Relaxed point defects in Hg2Be2GaCuTe6 (P2221)

Each is one defect in a periodic cell, named by the atoms that it adds and removes. Nearby atoms may have rearranged, and its site needn't be the most stable one. Unless it was free, the lattice is the bulk crystal's, which may come from another functional.

One interstitial H atom (Be16Cu8Ga8HHg16Te48, charge +1), loosely relaxed in r2SCAN+rVV10:
97
Lattice="0 0 12.2356 0 -12.0971 6.1178 17.8001 0 0" pbc="T T T"
Te 5.973 -1.71 1.455
Te 17.794 -1.164 1.516
Te 11.83 -1.72 1.586
Hg 1.403 -3.029 3.038
Cu 7.521 -3.009 3.023
Be 13.315 -3.027 3.044
Hg 4.384 -0.03 3.045
Be 16.272 -0.005 3.048
Ga 10.469 -0.025 3.09
Te 14.819 -7.6 4.276
Te 14.825 -1.556 4.276
Te 11.828 -4.326 4.504
Te 8.906 -7.568 4.568
Te 0.002 -4.891 4.584
Te 5.957 -4.288 4.597
Te 8.908 -1.528 4.582
Te 2.957 -7.618 4.857
Te 2.961 -1.569 4.886
Ga 7.418 -5.949 6.008
Be 4.466 -9.111 6.061
Cu 10.307 -9.063 6.104
Hg 16.354 -9.077 6.096
Be 1.526 -6.067 6.104
Hg 13.38 -6.044 6.106
Be 4.512 -3.011 6.107
Cu 10.317 -3.024 6.108
Hg 16.362 -3.027 6.103
Be 1.53 -0.002 6.11
Ga 7.388 -0.001 6.102
Hg 13.391 -0.004 6.113
Te 2.97 -10.555 7.334
Te 2.994 -4.514 7.326
Te 5.853 -7.61 7.481
Te 8.941 -10.631 7.606
Te 17.788 -7.208 7.628
Te 8.911 -4.517 7.636
Te 5.978 -1.703 7.562
Te 17.798 -1.164 7.633
Te 11.83 -7.773 7.705
Te 11.828 -1.715 7.705
H 7.267 -8.611 7.76
Te 14.825 -10.543 7.936
Te 14.824 -4.494 7.937
Hg 1.371 -9.099 9.13
Cu 7.515 -2.997 9.148
Cu 7.593 -9.199 9.245
Be 13.314 -9.073 9.166
Ga 10.453 -6.044 9.151
Be 16.273 -6.047 9.168
Hg 1.409 -3.025 9.162
Be 13.308 -3.021 9.163
Hg 4.406 -0.009 9.175
Be 16.276 -0.006 9.17
Hg 4.225 -5.865 9.413
Te 14.823 -7.597 10.393
Te 14.819 -1.551 10.395
Te 11.834 -10.371 10.634
Te 11.823 -4.323 10.622
Te 17.791 -10.945 10.703
Te 8.91 -7.549 10.694
Te 0 -4.89 10.698
Te 8.914 -1.512 10.693
Te 5.946 -10.401 10.762
Te 6.02 -4.284 10.791
Te 2.922 -7.66 11.021
Te 2.973 -1.562 10.997
Be 4.504 -9.077 12.238
Cu 10.302 -9.072 12.219
Hg 16.356 -9.073 12.219
Be 1.513 -6.052 12.241
Ga 7.372 -6.054 12.243
Hg 13.372 -6.045 12.223
Be 4.498 -3.013 12.239
Cu 10.308 -3.023 12.224
Hg 16.36 -3.024 12.217
Be 1.523 -0.009 12.222
Ga 7.347 -0.019 12.201
Te 2.97 -4.495 13.448
Te 2.981 -10.552 13.457
Te 8.902 -10.574 13.745
Te 5.974 -7.769 13.686
Te 8.912 -4.534 13.75
Te 11.825 -7.773 13.819
Te 17.78 -7.207 13.756
Te 14.827 -4.497 14.048
Te 14.831 -10.546 14.057
Ga 10.44 -12.088 15.274
Hg 1.389 -9.092 15.259
Cu 7.506 -9.07 15.274
Be 13.311 -9.073 15.279
Hg 4.4 -6.055 15.274
Ga 10.451 -6.045 15.275
Be 16.269 -6.048 15.292
Te 11.824 -10.368 16.739
Te 17.796 -10.94 16.817
Te 5.983 -10.372 16.873
Hg 13.377 -12.086 18.339

One interstitial H atom (Be16Cu8Ga8HHg16Te48, charge -1), loosely relaxed in r2SCAN+rVV10:
97
Lattice="0 0 12.2356 0 -12.0971 6.1178 17.8001 0 0" pbc="T T T"
Te 5.921 -1.754 1.485
Te 17.771 -1.157 1.506
Te 11.811 -1.715 1.586
Hg 1.419 -3.011 3.023
Be 13.299 -3.005 3.043
Hg 4.28 -6.113 3.118
Cu 7.49 -3.022 3.062
Hg 4.28 -0.093 3.093
Te 14.821 -7.593 4.285
Te 14.797 -1.525 4.282
Te 11.81 -4.303 4.501
Te 8.904 -7.542 4.569
Te 17.761 -4.858 4.554
Te 5.94 -4.338 4.619
Te 8.889 -1.502 4.578
Te 2.993 -7.619 5.016
Te 2.903 -1.599 4.961
Be 1.503 -6.036 6.04
Hg 16.392 -9.085 6.09
Cu 10.328 -9.04 6.091
Ga 7.35 -6.026 6.094
Hg 13.363 -6.022 6.095
Be 4.501 -3.048 6.122
Cu 10.285 -3.012 6.111
Hg 16.35 -3.004 6.094
Ga 7.091 -11.824 6.315
Be 5.172 -9.834 6.628
H 5.972 -10.771 7.348
Te 2.949 -10.585 7.337
Te 2.969 -4.525 7.333
Te 5.981 -1.719 7.55
Te 6.075 -7.771 7.606
Te 17.776 -7.187 7.614
Te 8.872 -4.5 7.643
Te 17.772 -1.151 7.646
Te 8.962 -10.512 7.67
Te 11.823 -7.731 7.71
Te 11.79 -1.703 7.722
Te 14.815 -10.528 7.919
Te 14.811 -4.474 7.935
Hg 1.428 -9.038 9.135
Hg 4.42 -6.093 9.144
Hg 1.444 -3.023 9.136
Hg 4.361 -0.032 9.112
Ga 10.424 -12.089 9.164
Be 16.253 -12.086 9.158
Be 13.31 -9.051 9.154
Ga 10.406 -6.017 9.162
Be 16.26 -6.039 9.157
Cu 7.524 -2.953 9.207
Be 13.292 -3 9.162
Ga 10.336 -0.031 9.212
Cu 7.59 -9.029 9.251
Te 14.816 -7.585 10.397
Te 14.803 -1.533 10.401
Te 11.832 -10.359 10.609
Te 11.795 -4.286 10.618
Te 17.794 -10.921 10.666
Te 5.944 -10.385 10.719
Te 17.79 -4.874 10.676
Te 5.955 -4.314 10.726
Te 8.944 -7.519 10.764
Te 8.797 -1.415 10.802
Te 2.959 -7.598 10.996
Te 2.963 -1.557 10.993
Be 1.491 -12.07 12.243
Ga 7.342 -12.067 12.204
Hg 13.33 -12.082 12.248
Be 4.499 -9.081 12.21
Cu 10.344 -9.067 12.239
Hg 16.373 -9.069 12.214
Be 1.505 -6.036 12.22
Ga 7.346 -6.001 12.217
Hg 13.334 -6.018 12.197
Be 4.488 -3.039 12.222
Cu 10.257 -2.966 12.196
Hg 16.35 -3.026 12.209
Be 1.505 -0.007 12.211
Te 2.928 -10.506 13.453
Te 2.962 -4.503 13.451
Te 8.912 -10.573 13.72
Te 5.941 -7.709 13.654
Te 17.78 -7.2 13.747
Te 8.892 -4.494 13.747
Te 11.836 -7.746 13.838
Te 14.801 -4.486 14.043
Te 14.822 -10.53 14.051
Cu 7.552 -8.975 15.173
Be 16.261 -12.083 15.296
Be 13.311 -9.061 15.288
Ga 10.412 -6.021 15.272
Be 16.253 -6.038 15.269
Hg 1.506 -8.943 15.361
Te 11.802 -10.368 16.713
Te 5.986 -10.341 16.663
Te 0.016 -10.918 16.778
Hg 13.326 -12.07 18.338
